Relaxed structures: Fm-3m TiN(100) on Cmc21 Rb2S3(010)

13 cells of TiN(100) on 2 of Rb2S3(010), with [05-1] along [10-1]; the film is strained by +0.1% and −2.2% in the plane and +0.6% along its normal. The learned potential PET-MAD placed the film on the substrate, for up to three pairs of terminations. DFT then relaxed up to 6 Å on each side of the interface, with the rest of the substrate held and the rest of the film rigid, and the same atoms of each slab alone.

The interface (78 N, 32 Rb, 48 S and 78 Ti atoms), relaxed in r2SCAN+rVV10:
236
Lattice="7.4633 7.6384 0 -7.4633 7.6384 0 0 0 46.08" pbc="T T F"
S 0.025 2.204 6.674
S 0.026 9.842 6.674
S -5.749 8.766 7.235
S -1.701 8.818 7.21
S 1.715 8.766 7.235
S 5.762 8.818 7.21
Rb -0.013 5.984 7.517
Rb -0.013 13.622 7.517
Rb -3.751 11.184 8.162
Rb 3.713 11.184 8.162
Rb -3.722 7.635 9.622
Rb 3.741 7.635 9.622
Rb 0.004 2.088 9.879
Rb 0.004 9.726 9.879
S -1.687 5.039 10.353
S 1.682 5.052 10.354
S -1.687 12.677 10.353
S 1.682 12.69 10.354
S -0.008 6.196 10.809
S -0.008 13.835 10.809
S -3.732 10.056 11.825
S 3.732 10.056 11.825
S -5.401 8.891 12.279
S -2.062 8.891 12.279
S 2.062 8.891 12.279
S 5.401 8.891 12.279
Rb -3.732 5.951 12.875
Rb 3.732 5.951 12.875
Rb 0 3.839 13.218
Rb 0 11.478 13.218
Rb 0 0.02 14.701
Rb 0 7.658 14.701
Rb -3.732 9.77 15.044
Rb 3.732 9.77 15.044
S -2.062 5.072 15.64
S 2.062 5.072 15.64
S -2.062 12.71 15.64
S 2.062 12.71 15.64
S -3.732 6.236 16.094
S 3.732 6.236 16.094
S 0 2.417 17.01
S 0 10.056 17.01
S -5.793 8.891 17.463
S -1.67 8.891 17.463
S 1.67 8.891 17.463
S 5.793 8.891 17.463
Rb 0 5.951 18.059
Rb 0 13.589 18.059
Rb -3.732 3.839 18.402
Rb 3.732 3.839 18.402
Rb -3.732 7.658 19.885
Rb 3.732 7.658 19.885
Rb 0 2.132 20.228
Rb 0 9.77 20.228
S -1.67 5.072 20.824
S 1.67 5.072 20.824
S -1.67 12.71 20.824
S 1.67 12.71 20.824
S 0.004 6.248 21.288
S -0.003 13.894 21.254
S -3.682 10.052 22.274
S 3.656 9.961 22.374
S 5.365 8.792 22.699
S -5.364 8.881 22.703
S 1.98 8.775 22.804
S -1.993 8.93 22.799
Rb -3.791 5.892 23.189
Rb -0.142 3.753 23.334
Rb 3.905 5.826 23.293
Rb 0.181 11.653 23.714
Rb -0.143 7.253 25.086
Rb 0.061 0.791 25.456
Rb -3.688 9.851 25.543
Rb 3.727 8.894 25.604
S -1.392 13.302 26.033
S -2.507 4.313 26.089
S -5.42 6.039 26.125
S 0.87 4.446 26.204
S 2.852 5.186 26.191
S -3.332 6.231 26.244
Ti -1.292 13.269 28.354
N -1.849 8.576 28.65
N 1.018 9.147 28.64
N -0.693 2.669 28.673
Ti -2.419 3.851 28.731
Ti 0.45 4.448 28.729
Ti 3.316 5.049 28.721
N -1.268 5.641 28.73
Ti -5.882 6.209 28.732
N 4.462 6.813 28.712
N -4.719 8.001 28.7
N 3.882 9.722 28.652
N -2.422 11.495 28.691
N 0.433 12.085 28.7
N -0.135 15.04 28.667
N 2.186 3.253 28.751
N -4.151 5.022 28.791
N 1.577 6.24 28.769
Ti -3.001 6.796 28.794
Ti 1.031 1.531 28.888
Ti -0.131 7.393 28.885
Ti 2.725 7.97 28.889
Ti 5.618 8.551 28.874
Ti -3.569 9.736 28.907
Ti -0.706 10.341 28.851
Ti 2.168 10.915 28.854
N 1.018 1.511 30.843
N -2.426 3.862 30.814
N 0.444 4.449 30.823
N 3.318 5.041 30.817
N -5.871 6.213 30.812
N -2.998 6.801 30.84
N -0.13 7.386 30.845
N 2.746 7.975 30.845
N 5.616 8.561 30.833
N -0.708 10.336 30.824
N 2.162 10.921 30.826
Ti 0.424 12.132 30.848
N -1.277 13.269 30.802
Ti -0.702 2.715 30.855
Ti 2.176 3.306 30.874
Ti -4.144 5.046 30.854
Ti -1.285 5.605 30.854
Ti 1.595 6.184 30.873
Ti 4.48 6.762 30.859
Ti -4.728 7.95 30.862
Ti -1.862 8.553 30.865
Ti 1.019 9.16 30.871
N -3.573 9.745 30.853
Ti 3.9 9.756 30.855
Ti -2.413 11.556 30.859
Ti -0.139 14.98 30.853
Ti 1.017 1.512 32.933
Ti -2.426 3.858 32.931
Ti 0.446 4.449 32.938
Ti 3.319 5.041 32.936
Ti -5.874 6.214 32.928
Ti -3.003 6.801 32.932
Ti -0.13 7.399 32.934
Ti 2.743 7.979 32.931
Ti 5.612 8.561 32.926
Ti -3.57 9.742 32.936
Ti -0.702 10.333 32.924
Ti 2.165 10.911 32.925
N -0.703 2.689 32.982
N 2.168 3.28 32.99
N -4.149 5.038 32.989
N -1.278 5.625 32.985
N 1.592 6.212 32.992
N 4.466 6.798 32.983
N -4.723 7.975 32.986
N -1.851 8.566 32.988
N 1.018 9.155 32.987
N 3.891 9.739 32.983
N -2.422 11.508 32.982
N 0.443 12.095 32.979
Ti -1.277 13.267 32.969
N -0.132 15.024 32.979
N 1.021 1.514 35.064
Ti -0.703 2.69 35.094
Ti 2.167 3.278 35.094
N -2.424 3.865 35.064
N 0.447 4.452 35.064
Ti -4.148 5.04 35.094
N 3.317 5.04 35.064
Ti -1.277 5.628 35.094
N -5.868 6.215 35.064
Ti 1.593 6.215 35.094
N -2.998 6.802 35.064
Ti 4.464 6.803 35.094
N -0.127 7.39 35.064
Ti -4.722 7.978 35.094
N 2.743 7.977 35.064
Ti -1.852 8.566 35.094
N 5.614 8.565 35.064
Ti 1.019 9.153 35.094
N -3.572 9.74 35.064
Ti 3.889 9.741 35.094
N -0.702 10.328 35.064
N 2.169 10.915 35.064
Ti -2.426 11.504 35.094
Ti 0.445 12.091 35.094
N -1.276 13.266 35.064
Ti -0.129 15.029 35.094
Ti 1.019 1.514 37.181
N -0.702 2.689 37.202
N 2.169 3.277 37.202
Ti -2.426 3.864 37.181
Ti 0.445 4.451 37.181
N -4.146 5.039 37.202
Ti 3.315 5.039 37.181
N -1.276 5.627 37.202
Ti -5.87 6.214 37.181
N 1.595 6.215 37.202
Ti -3 6.802 37.181
N 4.465 6.802 37.202
Ti -0.129 7.389 37.181
N -4.72 7.977 37.202
Ti 2.741 7.977 37.181
N -1.85 8.565 37.202
Ti 5.612 8.564 37.181
N 1.021 9.152 37.202
Ti -3.574 9.74 37.181
N 3.891 9.74 37.202
Ti -0.704 10.327 37.181
Ti 2.167 10.915 37.181
N -2.424 11.503 37.202
N 0.447 12.09 37.202
Ti -1.278 13.265 37.181
N -0.128 15.028 37.202
Ti -0.701 2.688 39.192
Ti 2.169 3.276 39.192
Ti -4.146 5.039 39.192
Ti -1.275 5.626 39.192
Ti 1.595 6.214 39.192
Ti 4.466 6.801 39.192
Ti -4.72 7.976 39.192
Ti -1.849 8.564 39.192
Ti 1.021 9.151 39.192
Ti 3.892 9.739 39.192
Ti -2.423 11.502 39.192
Ti 0.447 12.089 39.192
Ti -0.127 15.027 39.192
N 1.022 1.515 39.386
N -2.422 3.866 39.386
N 0.448 4.453 39.386
N 3.319 5.041 39.386
N -5.867 6.216 39.386
N -2.996 6.804 39.386
N -0.126 7.391 39.386
N 2.745 7.979 39.386
N 5.615 8.566 39.386
N -3.57 9.742 39.386
N -0.7 10.329 39.386
N 2.171 10.917 39.386
N -1.274 13.267 39.386

The strained slab of Fm-3m TiN(100) alone (78 N and 78 Ti atoms), relaxed in r2SCAN+rVV10:
156
Lattice="7.4633 7.6384 0 -7.4633 7.6384 0 0 0 24" pbc="T T F"
N -0.701 2.691 6.657
N 2.169 3.278 6.657
N -4.146 5.041 6.657
N -1.276 5.628 6.657
N 1.595 6.216 6.657
N 4.465 6.803 6.657
N -4.72 7.979 6.657
N -1.85 8.566 6.657
N 1.021 9.154 6.657
N 3.891 9.741 6.657
N -2.424 11.504 6.657
N 0.447 12.092 6.657
N -0.127 15.029 6.657
Ti 1.021 1.515 6.837
Ti -2.424 3.865 6.837
Ti 0.447 4.453 6.837
Ti 3.317 5.041 6.837
Ti -5.868 6.216 6.837
Ti -2.998 6.804 6.837
Ti -0.127 7.391 6.837
Ti 2.743 7.979 6.837
Ti 5.614 8.566 6.837
Ti -3.572 9.741 6.837
Ti -0.702 10.329 6.837
Ti 2.169 10.916 6.837
Ti -1.276 13.267 6.837
N 1.021 1.515 8.816
N -2.424 3.866 8.816
N 0.447 4.453 8.816
N 3.317 5.041 8.816
N -5.868 6.216 8.816
N -2.998 6.804 8.816
N -0.127 7.391 8.816
N 2.743 7.979 8.816
N 5.613 8.566 8.816
N -3.572 9.741 8.816
N -0.701 10.329 8.816
N 2.169 10.916 8.816
N -1.276 13.267 8.816
Ti -0.701 2.691 8.852
Ti 2.169 3.278 8.852
Ti -4.146 5.041 8.852
Ti -1.276 5.628 8.852
Ti 1.595 6.216 8.852
Ti 4.465 6.804 8.852
Ti -4.72 7.979 8.852
Ti -1.85 8.566 8.852
Ti 1.021 9.154 8.852
Ti 3.891 9.742 8.852
Ti -2.424 11.504 8.852
Ti 0.447 12.092 8.852
Ti -0.127 15.03 8.852
Ti 1.021 1.515 10.911
Ti -2.423 3.866 10.911
Ti 0.447 4.453 10.911
Ti 3.318 5.041 10.911
Ti -5.868 6.216 10.911
Ti -2.997 6.804 10.911
Ti -0.127 7.391 10.911
Ti 2.744 7.979 10.911
Ti 5.614 8.566 10.911
Ti -3.572 9.742 10.911
Ti -0.701 10.329 10.911
Ti 2.169 10.917 10.911
Ti -1.275 13.267 10.911
N -0.701 2.691 10.974
N 2.169 3.278 10.974
N -4.146 5.041 10.974
N -1.275 5.628 10.974
N 1.595 6.216 10.974
N 4.466 6.803 10.974
N -4.72 7.979 10.974
N -1.849 8.566 10.974
N 1.021 9.154 10.974
N 3.892 9.741 10.974
N -2.424 11.504 10.974
N 0.447 12.092 10.974
N -0.127 15.029 10.974
N 1.022 1.515 13.048
N -2.423 3.866 13.048
N 0.448 4.453 13.048
N 3.318 5.041 13.048
N -5.867 6.216 13.048
N -2.997 6.804 13.048
N -0.126 7.391 13.048
N 2.744 7.979 13.048
N 5.615 8.566 13.048
N -3.571 9.741 13.048
N -0.7 10.329 13.048
N 2.17 10.916 13.048
N -1.274 13.267 13.048
Ti -0.702 2.691 13.079
Ti 2.168 3.279 13.079
Ti -4.147 5.042 13.079
Ti -1.276 5.629 13.079
Ti 1.594 6.217 13.079
Ti 4.465 6.804 13.079
Ti -4.721 7.979 13.079
Ti -1.85 8.567 13.079
Ti 1.02 9.155 13.079
Ti 3.891 9.742 13.079
Ti -2.424 11.505 13.079
Ti 0.446 12.092 13.079
Ti -0.128 15.03 13.079
Ti 1.02 1.515 15.166
N -0.7 2.69 15.186
N 2.17 3.278 15.186
Ti -2.425 3.865 15.166
Ti 0.446 4.453 15.166
N -4.145 5.041 15.186
Ti 3.316 5.04 15.166
N -1.274 5.628 15.186
Ti -5.869 6.215 15.166
N 1.596 6.216 15.186
Ti -2.999 6.803 15.166
N 4.466 6.803 15.186
Ti -0.128 7.391 15.166
N -4.719 7.978 15.186
Ti 2.742 7.978 15.166
N -1.849 8.566 15.186
Ti 5.613 8.566 15.166
N 1.022 9.153 15.186
Ti -3.573 9.741 15.166
N 3.892 9.741 15.186
Ti -0.702 10.328 15.166
Ti 2.168 10.916 15.166
N -2.423 11.504 15.186
N 0.448 12.091 15.186
Ti -1.276 13.266 15.166
N -0.126 15.029 15.186
Ti -0.7 2.689 17.177
Ti 2.171 3.277 17.177
Ti -4.144 5.04 17.177
Ti -1.274 5.627 17.177
Ti 1.597 6.215 17.177
Ti 4.467 6.802 17.177
Ti -4.718 7.978 17.177
Ti -1.848 8.565 17.177
Ti 1.022 9.153 17.177
Ti 3.893 9.74 17.177
Ti -2.422 11.503 17.177
Ti 0.448 12.091 17.177
Ti -0.126 15.028 17.177
N 1.024 1.517 17.371
N -2.421 3.867 17.371
N 0.45 4.455 17.371
N 3.32 5.042 17.371
N -5.865 6.217 17.371
N -2.995 6.805 17.371
N -0.125 7.392 17.371
N 2.746 7.98 17.371
N 5.616 8.568 17.371
N -3.569 9.743 17.371
N -0.699 10.33 17.371
N 2.172 10.918 17.371
N -1.273 13.268 17.371

The interface (78 N, 32 Rb, 48 S and 78 Ti atoms), relaxed in r2SCAN+rVV10:
236
Lattice="7.4633 7.6384 0 -7.4633 7.6384 0 0 0 46.08" pbc="T T F"
Rb -0.008 7.507 6.846
Rb -0.008 15.145 6.846
Rb -3.736 9.939 7.029
Rb 3.727 9.939 7.029
S -2.056 5.086 7.576
S 2.06 5.098 7.568
S -2.056 12.724 7.576
S 2.06 12.736 7.568
S -3.727 6.262 8.001
S 3.736 6.262 8.001
S -0.003 2.425 8.95
S -0.003 10.064 8.95
S -5.78 8.902 9.397
S -1.691 8.905 9.395
S 1.684 8.902 9.397
S 5.772 8.905 9.395
Rb 0.003 5.9 10.055
Rb 0.003 13.539 10.055
Rb -3.735 3.905 10.363
Rb 3.728 3.905 10.363
Rb -3.732 7.658 11.857
Rb 3.732 7.658 11.857
Rb 0 2.132 12.2
Rb 0 9.77 12.2
S -1.67 5.072 12.796
S 1.67 5.072 12.796
S -1.67 12.71 12.796
S 1.67 12.71 12.796
S 0 6.236 13.25
S 0 13.875 13.25
S -3.732 10.056 14.166
S 3.732 10.056 14.166
S -5.401 8.891 14.619
S -2.062 8.891 14.619
S 2.062 8.891 14.619
S 5.401 8.891 14.619
Rb -3.732 5.951 15.215
Rb 3.732 5.951 15.215
Rb 0 3.839 15.559
Rb 0 11.478 15.559
Rb 0 0.02 17.041
Rb 0 7.658 17.041
Rb -3.732 9.77 17.384
Rb 3.732 9.77 17.384
S -2.062 5.072 17.98
S 2.062 5.072 17.98
S -2.062 12.71 17.98
S 2.062 12.71 17.98
S -3.732 6.236 18.434
S 3.732 6.236 18.434
S 0 2.417 19.35
S 0 10.056 19.35
S -5.793 8.891 19.803
S -1.67 8.891 19.803
S 1.67 8.891 19.803
S 5.793 8.891 19.803
Rb 0 5.951 20.399
Rb 0 13.589 20.399
Rb -3.732 3.839 20.743
Rb 3.732 3.839 20.743
Rb 3.688 7.64 22.181
Rb -3.743 7.775 22.4
Rb -0.067 1.989 22.577
Rb 0.004 9.668 22.755
S 1.703 4.925 23.058
S -1.716 5.079 23.079
S -1.721 12.783 23.07
S 1.718 12.821 23.128
S -0.022 13.954 23.532
S 0.045 6.094 23.648
S 5.133 8.701 25.097
S -3.3 9.856 25.103
Rb 3.556 5.854 25.52
Rb -0.012 3.517 25.639
Rb -3.559 5.847 25.61
S -4.985 8.785 25.732
Rb -0.133 11.723 25.703
S -1.644 8.801 25.803
S 1.812 9.146 25.8
S 3.727 9.987 25.944
N 1.136 1.947 28.547
N -2.274 4.289 28.476
N 0.59 4.856 28.466
N 3.466 5.452 28.478
N -5.726 6.618 28.495
N -2.86 7.193 28.505
N 0.026 7.783 28.514
Ti -1.705 8.97 28.526
N -3.434 10.168 28.522
N -0.552 10.758 28.5
N 2.311 11.346 28.508
N -1.124 13.671 28.48
Ti -4.601 8.413 28.557
N 2.913 8.367 28.586
N 5.769 8.98 28.552
Ti 1.19 9.538 28.569
Ti 4.042 10.148 28.6
Ti 0.01 0.161 28.682
Ti -0.566 3.094 28.747
Ti 2.314 3.685 28.701
Ti -4.005 5.453 28.731
Ti -1.123 6.044 28.693
Ti 1.739 6.636 28.692
Ti 4.629 7.23 28.698
Ti -2.283 11.909 28.704
Ti 0.603 12.515 28.734
N -4.573 8.392 30.631
N -1.703 8.978 30.621
N 1.167 9.562 30.634
N 0.017 0.165 30.665
Ti 1.177 1.916 30.699
N -0.556 3.103 30.698
N 2.317 3.689 30.671
Ti -2.292 4.271 30.696
Ti 0.593 4.87 30.697
N -4.002 5.456 30.685
Ti 3.465 5.453 30.692
N -1.134 6.047 30.664
Ti -5.711 6.647 30.694
N 1.74 6.633 30.666
Ti -2.854 7.245 30.672
N 4.611 7.215 30.673
Ti 0.012 7.829 30.676
Ti 2.89 8.407 30.695
Ti 5.747 8.983 30.706
Ti -3.42 10.129 30.679
N 4.037 10.154 30.663
Ti -0.553 10.71 30.672
Ti 2.317 11.3 30.686
N -2.274 11.908 30.669
N 0.598 12.498 30.685
Ti -1.128 13.677 30.702
Ti 0.02 0.163 32.763
N 1.169 1.926 32.82
Ti -0.553 3.106 32.77
Ti 2.316 3.689 32.759
N -2.278 4.28 32.818
N 0.593 4.867 32.818
Ti -3.999 5.456 32.762
N 3.463 5.452 32.817
Ti -1.128 6.044 32.757
N -5.721 6.63 32.817
Ti 1.741 6.627 32.76
N -2.851 7.22 32.809
Ti 4.612 7.213 32.763
N 0.019 7.805 32.809
Ti -4.574 8.391 32.756
N 2.889 8.392 32.819
Ti -1.705 8.977 32.755
N 5.76 8.978 32.824
Ti 1.166 9.565 32.756
N -3.425 10.15 32.811
Ti 4.037 10.155 32.767
N -0.556 10.737 32.809
N 2.315 11.326 32.815
Ti -2.278 11.912 32.758
Ti 0.591 12.503 32.763
N -1.129 13.678 32.819
N 0.021 0.165 34.892
Ti 1.167 1.928 34.923
N -0.553 3.102 34.892
N 2.317 3.69 34.892
Ti -2.277 4.278 34.923
Ti 0.593 4.866 34.923
N -3.998 5.453 34.892
Ti 3.463 5.453 34.923
N -1.127 6.04 34.892
Ti -5.722 6.629 34.923
N 1.743 6.628 34.892
Ti -2.852 7.216 34.923
N 4.613 7.215 34.892
Ti 0.019 7.804 34.923
N -4.572 8.391 34.892
Ti 2.889 8.391 34.923
N -1.702 8.978 34.892
Ti 5.76 8.979 34.923
N 1.169 9.566 34.892
Ti -3.426 10.154 34.923
N 4.039 10.153 34.892
Ti -0.555 10.742 34.923
Ti 2.315 11.329 34.923
N -2.276 11.916 34.892
N 0.595 12.504 34.892
Ti -1.129 13.679 34.923
Ti 0.019 0.164 37.009
N 1.169 1.927 37.03
Ti -0.555 3.102 37.009
Ti 2.315 3.689 37.009
N -2.276 4.277 37.03
N 0.595 4.865 37.03
Ti -4 5.452 37.009
N 3.465 5.452 37.03
Ti -1.13 6.04 37.009
N -5.72 6.628 37.03
Ti 1.741 6.627 37.009
N -2.85 7.215 37.03
Ti 4.611 7.215 37.009
N 0.02 7.803 37.03
Ti -4.574 8.39 37.009
N 2.891 8.39 37.03
Ti -1.704 8.978 37.009
N 5.761 8.978 37.03
Ti 1.167 9.565 37.009
N -3.424 10.153 37.03
Ti 4.037 10.153 37.009
N -0.554 10.741 37.03
N 2.317 11.328 37.03
Ti -2.278 11.915 37.009
Ti 0.593 12.503 37.009
N -1.128 13.678 37.03
Ti 1.169 1.926 39.02
Ti -2.275 4.276 39.02
Ti 0.595 4.864 39.02
Ti 3.466 5.452 39.02
Ti -5.72 6.627 39.02
Ti -2.849 7.214 39.02
Ti 0.021 7.802 39.02
Ti 2.891 8.389 39.02
Ti 5.762 8.977 39.02
Ti -3.423 10.152 39.02
Ti -0.553 10.74 39.02
Ti 2.317 11.327 39.02
Ti -1.127 13.678 39.02
N 0.022 0.166 39.214
N -0.552 3.104 39.214
N 2.319 3.691 39.214
N -3.996 5.454 39.214
N -1.126 6.042 39.214
N 1.745 6.629 39.214
N 4.615 7.217 39.214
N -4.571 8.392 39.214
N -1.7 8.979 39.214
N 1.171 9.567 39.214
N 4.041 10.155 39.214
N -2.274 11.917 39.214
N 0.596 12.505 39.214
